Relaxed crystal structures

PbTiO3 (Pm-3m), relaxed in B3LYP:
{"group": "Pm-3m", "cell": {"a": 3.961}, "sites": [["Pb", "1a", 0, 0, 0], ["Ti", "1b", 0.5, 0.5, 0.5], ["O", "3c", 0, 0.5, 0.5]]}

Pb7ZnTi8O24 (Pm), relaxed in B3LYP:
{"group": "Pm", "cell": {"a": 7.631, "b": 7.58, "c": 9.823, "beta": 92.08}, "sites": [["Pb", "1a", 0, 0, 0], ["Pb", "1a", 0.0165, 0, 0.5053], ["Pb", "1a", 0.4932, 0, 0.0067], ["Pb", "1a", 0.5204, 0, 0.5167], ["Pb", "1b", 0.0148, 0.5, 0.4998], ["Pb", "1b", 0.4876, 0.5, 0.0061], ["Pb", "1b", 0.5151, 0.5, 0.5071], ["Zn", "1b", 0.9318, 0.5, 0.0373], ["Ti", "2c", 0.251, 0.2536, 0.2189], ["Ti", "2c", 0.2714, 0.2513, 0.7239], ["Ti", "2c", 0.7553, 0.2476, 0.2239], ["Ti", "2c", 0.7805, 0.2585, 0.7294], ["O", "1a", 0.2424, 0, 0.1538], ["O", "1a", 0.273, 0, 0.6642], ["O", "1a", 0.774, 0, 0.6926], ["O", "1a", 0.7793, 0, 0.1669], ["O", "1b", 0.2718, 0.5, 0.6649], ["O", "1b", 0.281, 0.5, 0.1764], ["O", "1b", 0.7371, 0.5, 0.1738], ["O", "1b", 0.7734, 0.5, 0.654], ["O", "2c", 0.0047, 0.2771, 0.1549], ["O", "2c", 0.0213, 0.2509, 0.6638], ["O", "2c", 0.2522, 0.2407, 0.3939], ["O", "2c", 0.2752, 0.2463, 0.8983], ["O", "2c", 0.5076, 0.233, 0.1665], ["O", "2c", 0.5244, 0.2534, 0.6717], ["O", "2c", 0.7659, 0.246, 0.3989], ["O", "2c", 0.8034, 0.2992, 0.9027]]}

PbTiO3 (P4mm), relaxed in B3LYP:
{"group": "P4mm", "cell": {"a": 3.825, "c": 4.935}, "sites": [["Pb", "1a", 0, 0, 0], ["Ti", "1b", 0.5, 0.5, 0.5699], ["O", "1b", 0.5, 0.5, 0.2228], ["O", "2c", 0.5, 0, 0.6855]]}

Pb7GaTi8O24 (P4mm), relaxed in r2SCAN:
{"group": "P4mm", "cell": {"a": 7.648, "c": 9.094}, "sites": [["Pb", "1a", 0, 0, 0], ["Pb", "1a", 0, 0, 0.4883], ["Pb", "1b", 0.5, 0.5, 0.0028], ["Pb", "2c", 0.5, 0, 0.491], ["Pb", "2c", 0.5, 0, 0.9993], ["Ga", "1b", 0.5, 0.5, 0.5669], ["Ti", "4d", 0.2479, 0.2479, 0.7207], ["Ti", "4d", 0.2503, 0.2503, 0.2263], ["O", "4d", 0.2396, 0.2396, 0.4163], ["O", "4d", 0.2528, 0.2528, 0.9113], ["O", "4e", 0.2493, 0, 0.1689], ["O", "4e", 0.2555, 0, 0.6726], ["O", "4f", 0.248, 0.5, 0.1731], ["O", "4f", 0.2602, 0.5, 0.6619]]}

Pb7ScTi8O24 (P4mm), relaxed in r2SCAN:
{"group": "P4mm", "cell": {"a": 7.623, "c": 8.979}, "sites": [["Pb", "1a", 0, 0, 0], ["Pb", "1a", 0, 0, 0.477], ["Pb", "1b", 0.5, 0.5, 0.5073], ["Pb", "2c", 0.5, 0, 0.0088], ["Pb", "2c", 0.5, 0, 0.4961], ["Sc", "1b", 0.5, 0.5, 0.9506], ["Ti", "4d", 0.2485, 0.2485, 0.775], ["Ti", "4d", 0.2583, 0.2583, 0.2649], ["O", "4d", 0.2387, 0.2387, 0.5808], ["O", "4d", 0.2936, 0.2936, 0.0733], ["O", "4e", 0.2514, 0, 0.8389], ["O", "4e", 0.2557, 0, 0.2984], ["O", "4f", 0.2525, 0.5, 0.3374], ["O", "4f", 0.2597, 0.5, 0.8225]]}

CaPb7Ti8O24 (P4mm), relaxed in B3LYP:
{"group": "P4mm", "cell": {"a": 7.617, "c": 9.788}, "sites": [["Ca", "1a", 0, 0, 0], ["Pb", "1a", 0, 0, 0.4856], ["Pb", "1b", 0.5, 0.5, 0.5062], ["Pb", "1b", 0.5, 0.5, 0.9994], ["Pb", "2c", 0.5, 0, 0.4947], ["Pb", "2c", 0.5, 0, 0.9927], ["Ti", "4d", 0.2447, 0.2447, 0.7143], ["Ti", "4d", 0.2479, 0.2479, 0.2092], ["O", "4d", 0.2232, 0.2232, 0.8883], ["O", "4d", 0.2523, 0.2523, 0.3849], ["O", "4e", 0.2479, 0, 0.6471], ["O", "4e", 0.2497, 0, 0.1546], ["O", "4f", 0.2473, 0.5, 0.6652], ["O", "4f", 0.2511, 0.5, 0.1474]]}

Pb7CuTi8O24 (P4mm), relaxed in r2SCAN:
{"group": "P4mm", "cell": {"a": 7.677, "c": 9.028}, "sites": [["Pb", "1a", 0, 0, 0], ["Pb", "1a", 0, 0, 0.4852], ["Pb", "1b", 0.5, 0.5, 0.0059], ["Pb", "2c", 0.5, 0, 0.489], ["Pb", "2c", 0.5, 0, 0.9986], ["Cu", "1b", 0.5, 0.5, 0.6364], ["Ti", "4d", 0.2459, 0.2459, 0.7193], ["Ti", "4d", 0.2503, 0.2503, 0.2264], ["O", "4d", 0.2417, 0.2417, 0.4175], ["O", "4d", 0.249, 0.249, 0.9115], ["O", "4e", 0.25, 0, 0.1711], ["O", "4e", 0.2525, 0, 0.6698], ["O", "4f", 0.2488, 0.5, 0.1725], ["O", "4f", 0.2521, 0.5, 0.6675]]}

Pb7Ti8SiO24 (Cm), relaxed in r2SCAN:
{"group": "Cm", "cell": {"a": 10.858, "b": 10.846, "c": 8.965, "beta": 90.98}, "sites": [["Pb", "2a", 0, 0, 0], ["Pb", "2a", 0.0059, 0, 0.5072], ["Pb", "2a", 0.4987, 0, 0.0025], ["Pb", "4b", 0.2483, 0.2483, 0.0038], ["Pb", "4b", 0.2582, 0.2342, 0.5079], ["Ti", "2a", 0.2483, 0, 0.779], ["Ti", "2a", 0.2522, 0, 0.274], ["Ti", "2a", 0.7418, 0, 0.7773], ["Ti", "2a", 0.7576, 0, 0.2736], ["Ti", "4b", 0.4972, 0.248, 0.2825], ["Ti", "4b", 0.4965, 0.2501, 0.7727], ["Si", "2a", 0.5667, 0, 0.4789], ["O", "2a", 0.2338, 0, 0.5843], ["O", "2a", 0.2434, 0, 0.0782], ["O", "2a", 0.7169, 0, 0.577], ["O", "2a", 0.7432, 0, 0.0801], ["O", "4b", 0.0049, 0.2536, 0.089], ["O", "4b", 0.1179, 0.3863, 0.3496], ["O", "4b", 0.1203, 0.125, 0.831], ["O", "4b", 0.1212, 0.1257, 0.3322], ["O", "4b", 0.1213, 0.3751, 0.8314], ["O", "4b", 0.3667, 0.1292, 0.3162], ["O", "4b", 0.3694, 0.3758, 0.8222], ["O", "4b", 0.3697, 0.1268, 0.8262], ["O", "4b", 0.3701, 0.3736, 0.3225], ["O", "4b", 0.4973, 0.2592, 0.5803]]}

Pb7NiTi8O24 (Pm), relaxed in B3LYP:
{"group": "Pm", "cell": {"a": 7.619, "b": 7.574, "c": 9.806, "beta": 92.03}, "sites": [["Pb", "1a", 0, 0, 0], ["Pb", "1a", 0.0162, 0, 0.5056], ["Pb", "1a", 0.492, 0, 0.0081], ["Pb", "1a", 0.5187, 0, 0.5189], ["Pb", "1b", 0.0111, 0.5, 0.5007], ["Pb", "1b", 0.4841, 0.5, 0.0075], ["Pb", "1b", 0.5136, 0.5, 0.5092], ["Ni", "1b", 0.9208, 0.5, 0.0349], ["Ti", "2c", 0.2487, 0.254, 0.2212], ["Ti", "2c", 0.2686, 0.2514, 0.7257], ["Ti", "2c", 0.7555, 0.2478, 0.2242], ["Ti", "2c", 0.7786, 0.2583, 0.733], ["O", "1a", 0.2388, 0, 0.1558], ["O", "1a", 0.2709, 0, 0.6645], ["O", "1a", 0.7713, 0, 0.6993], ["O", "1a", 0.781, 0, 0.1692], ["O", "1b", 0.2694, 0.5, 0.6681], ["O", "1b", 0.284, 0.5, 0.183], ["O", "1b", 0.7352, 0.5, 0.1703], ["O", "1b", 0.7713, 0.5, 0.6564], ["O", "2c", 0.0032, 0.2822, 0.1568], ["O", "2c", 0.0184, 0.2503, 0.6661], ["O", "2c", 0.2492, 0.2378, 0.3967], ["O", "2c", 0.2718, 0.2442, 0.9004], ["O", "2c", 0.5065, 0.2318, 0.1679], ["O", "2c", 0.5226, 0.2534, 0.674], ["O", "2c", 0.7655, 0.2497, 0.3996], ["O", "2c", 0.8021, 0.3012, 0.9067]]}

Pb7HgTi8O24 (P4mm), relaxed in B3LYP:
{"group": "P4mm", "cell": {"a": 7.619, "c": 9.806}, "sites": [["Pb", "1a", 0, 0, 0], ["Pb", "1a", 0, 0, 0.4951], ["Pb", "1b", 0.5, 0.5, 0.5132], ["Pb", "2c", 0.5, 0, 0.0058], ["Pb", "2c", 0.5, 0, 0.5056], ["Hg", "1b", 0.5, 0.5, 0.0053], ["Ti", "4d", 0.2513, 0.2513, 0.7893], ["Ti", "4d", 0.255, 0.255, 0.2865], ["O", "4d", 0.2456, 0.2456, 0.6139], ["O", "4d", 0.2746, 0.2746, 0.1121], ["O", "4e", 0.2481, 0, 0.8519], ["O", "4e", 0.2528, 0, 0.3353], ["O", "4f", 0.2474, 0.5, 0.8411], ["O", "4f", 0.2519, 0.5, 0.3533]]}

Pb7CdTi8O24 (P4mm), relaxed in B3LYP:
{"group": "P4mm", "cell": {"a": 7.613, "c": 9.775}, "sites": [["Pb", "1a", 0, 0, 0], ["Pb", "1a", 0, 0, 0.4915], ["Pb", "1b", 0.5, 0.5, 0.5138], ["Pb", "2c", 0.5, 0, 0.0069], ["Pb", "2c", 0.5, 0, 0.5043], ["Cd", "1b", 0.5, 0.5, 0.9968], ["Ti", "4d", 0.2515, 0.2515, 0.7896], ["Ti", "4d", 0.256, 0.256, 0.2841], ["O", "4d", 0.2461, 0.2461, 0.6137], ["O", "4d", 0.2789, 0.2789, 0.1098], ["O", "4e", 0.2486, 0, 0.8522], ["O", "4e", 0.2532, 0, 0.3319], ["O", "4f", 0.2494, 0.5, 0.8428], ["O", "4f", 0.2521, 0.5, 0.3526]]}

Pb7BeTi8O24 (Pm), relaxed in B3LYP:
{"group": "Pm", "cell": {"a": 7.632, "b": 7.55, "c": 9.992, "beta": 90.37}, "sites": [["Pb", "1a", 0, 0, 0], ["Pb", "1a", 0.0032, 0, 0.5135], ["Pb", "1a", 0.495, 0, 0.515], ["Pb", "1a", 0.4987, 0, 0.9978], ["Pb", "1b", 0.0007, 0.5, 0.5001], ["Pb", "1b", 0.499, 0.5, 0.9894], ["Pb", "1b", 1, 0.5, 0.9966], ["Be", "1b", 0.5497, 0.5, 0.3539], ["Ti", "2c", 0.2462, 0.2487, 0.7803], ["Ti", "2c", 0.2457, 0.2524, 0.2835], ["Ti", "2c", 0.7485, 0.2484, 0.7804], ["Ti", "2c", 0.7526, 0.2407, 0.2819], ["O", "1a", 0.2479, 0, 0.8415], ["O", "1a", 0.2747, 0, 0.3449], ["O", "1a", 0.7082, 0, 0.338], ["O", "1a", 0.7476, 0, 0.8432], ["O", "1b", 0.2093, 0.5, 0.3271], ["O", "1b", 0.2472, 0.5, 0.8392], ["O", "1b", 0.7483, 0.5, 0.8394], ["O", "1b", 0.7546, 0.5, 0.3382], ["O", "2c", 0.2362, 0.2371, 0.6088], ["O", "2c", 0.2451, 0.244, 0.1122], ["O", "2c", 0.4963, 0.3035, 0.3342], ["O", "2c", 0.4972, 0.2491, 0.8376], ["O", "2c", 0.7543, 0.2357, 0.6097], ["O", "2c", 0.7535, 0.2419, 0.1107], ["O", "2c", 0.9924, 0.2284, 0.3407], ["O", "2c", 0.9985, 0.2502, 0.84]]}

Pb7AlTi8O24 (Cm), relaxed in B3LYP:
{"group": "Cm", "cell": {"a": 10.825, "b": 10.806, "c": 9.981, "beta": 90.24}, "sites": [["Pb", "2a", 0, 0, 0], ["Pb", "2a", 0.001, 0, 0.5131], ["Pb", "2a", 0.4965, 0, 0.9864], ["Pb", "4b", 0.2471, 0.248, 0.9967], ["Pb", "4b", 0.2482, 0.2468, 0.5063], ["Al", "2a", 0.4963, 0, 0.3681], ["Ti", "2a", 0.2414, 0, 0.2731], ["Ti", "2a", 0.2445, 0, 0.7844], ["Ti", "2a", 0.7484, 0, 0.7816], ["Ti", "2a", 0.754, 0, 0.2851], ["Ti", "4b", 0.4963, 0.2516, 0.7814], ["Ti", "4b", 0.4974, 0.2587, 0.2868], ["O", "2a", 0.2325, 0, 0.6129], ["O", "2a", 0.2406, 0, 0.0951], ["O", "2a", 0.7512, 0, 0.1146], ["O", "2a", 0.7558, 0, 0.611], ["O", "4b", 0.1132, 0.3848, 0.3437], ["O", "4b", 0.1213, 0.1253, 0.842], ["O", "4b", 0.1206, 0.1308, 0.3479], ["O", "4b", 0.1213, 0.3745, 0.8389], ["O", "4b", 0.3658, 0.3711, 0.3418], ["O", "4b", 0.3712, 0.1253, 0.838], ["O", "4b", 0.3716, 0.3744, 0.8401], ["O", "4b", 0.3828, 0.1187, 0.3479], ["O", "4b", 0.4967, 0.2613, 0.6103], ["O", "4b", 0.4985, 0.2571, 0.1151]]}
